Relaxed surfaces of FeNi2 (I4/mmm)

Miller indices refer to the conventional cell with roughly a = 2.5 Å, c = 10.6 Å. A slab's termination, or an adsorbate's site, needn't be the most stable one. Unless it was free, the lattice is the bulk crystal's, which may come from another functional.

A (103) slab (6 Fe and 12 Ni atoms, net moment 26 μB), relaxed in r2SCAN:
18
Lattice="2.5013 0 0 -1.2506 6.4512 0 0 0 24.3306" pbc="T T F"
Ni 0 1.356 7.099
Fe 1.251 3.534 7.086
Ni 0 5.683 7.137
Fe 1.251 2.066 9.115
Ni 0 4.225 9.111
Ni 1.251 6.361 9.109
Fe 1.251 0.642 11.146
Ni 1.251 4.924 11.137
Ni 0 2.801 11.158
Ni 0 1.337 13.193
Ni 1.251 3.46 13.173
Fe 0 5.619 13.184
Ni 1.251 2.037 15.219
Fe 0 4.195 15.216
Ni 1.251 6.352 15.221
Ni 1.251 0.579 17.194
Fe 0 2.727 17.245
Ni 1.251 4.906 17.231

A (001) slab (3 Fe and 6 Ni atoms, net moment 12.9 μB), relaxed in r2SCAN:
9
Lattice="2.5013 0 0 0 2.5013 0 0 0 28.1634" pbc="T T F"
Ni 0 0 7.131
Fe 1.251 1.251 8.821
Ni 0 0 10.6
Ni 1.251 1.251 12.316
Fe 0 0 14.082
Ni 1.251 1.251 15.847
Ni 0 0 17.564
Fe 1.251 1.251 19.342
Ni 0 0 21.032

A (102) slab (10 Fe and 20 Ni atoms, net moment 43.6 μB), relaxed in r2SCAN:
30
Lattice="2.5013 0 0 0 11.6271 0 0 0 25.0409" pbc="T T F"
Ni 0 6.253 7.172
Fe 1.251 4.191 7.469
Ni 0 2.064 7.858
Ni 1.251 11.603 8.25
Fe 0 9.484 8.53
Ni 1.251 7.387 8.902
Ni 0 5.253 9.334
Fe 1.251 3.103 9.725
Ni 0 0.98 10.08
Ni 1.251 10.499 10.439
Fe 0 8.391 10.834
Ni 1.251 6.267 11.197
Ni 0 4.179 11.592
Fe 1.251 2.046 11.964
Ni 0 11.537 12.326
Ni 1.251 9.459 12.715
Fe 0 7.324 13.077
Ni 1.251 5.19 13.449
Ni 0 3.102 13.844
Fe 1.251 0.979 14.207
Ni 0 10.497 14.602
Ni 1.251 8.389 14.961
Fe 0 6.266 15.316
Ni 1.251 4.116 15.707
Ni 0 1.982 16.139
Fe 1.251 11.512 16.511
Ni 0 9.393 16.791
Ni 1.251 7.306 17.183
Fe 0 5.178 17.572
Ni 1.251 3.117 17.869

A (101) slab (5 Fe and 10 Ni atoms, net moment 21.7 μB), relaxed in r2SCAN:
15
Lattice="2.5013 0 0 -1.2506 5.3949 0 0 0 25.488" pbc="T T F"
Ni 1.251 1.376 7.187
Fe 1.251 4.805 7.873
Ni 0 2.834 8.652
Ni 1.251 0.839 9.505
Fe 1.251 4.226 10.331
Ni 0 2.225 11.12
Ni 1.251 0.266 11.938
Fe 1.251 3.655 12.744
Ni 0 1.65 13.55
Ni 0 5.086 14.368
Fe 1.251 3.085 15.157
Ni 0 1.077 15.983
Ni 0 4.477 16.836
Fe 1.251 2.506 17.615
Ni 0 0.539 18.301
